Relaxed crystal structures

CuAlTeSe (Cc), relaxed in HSE06+D3:
{"group": "Cc", "cell": {"a": 8.139, "b": 8.14, "c": 6.931, "beta": 125.01}, "sites": [["Cu", "4a", 0, 0.1383, 0], ["Al", "4a", 0.0249, 0.3864, 0.4989], ["Te", "4a", 0.1377, 0.1226, 0.7497], ["Se", "4a", 0.1386, 0.3772, 0.249]]}

AlSiCN (P3m1), relaxed in HSE06+D3:
{"group": "P3m1", "cell": {"a": 3.066, "c": 4.97}, "sites": [["Al", "1a", 0, 0, 0], ["Si", "1b", "1/3", "2/3", 0.4898], ["C", "1a", 0, 0, 0.6008], ["N", "1b", "1/3", "2/3", 0.129]]}

AlSiCN (Pmn21), relaxed in HSE06+D3:
{"group": "Pmn2_1", "cell": {"a": 3.063, "b": 5.3, "c": 4.987}, "sites": [["Al", "2a", 0, 0.0836, 0], ["N", "2a", 0, 0.0936, 0.3832], ["Si", "2a", 0, 0.4177, 0.4869], ["C", "2a", 0, 0.4287, 0.8583]]}

AgAl3As2Se2 (P-4m2), relaxed in HSE06+D3:
{"group": "P-4m2", "cell": {"a": 3.942, "c": 11.809}, "sites": [["Ag", "1a", 0, 0, 0], ["Al", "1d", 0, 0, 0.5], ["Al", "2f", 0.5, 0.5, 0.2615], ["As", "2g", 0, 0.5, 0.3804], ["Se", "2g", 0, 0.5, 0.8544]]}
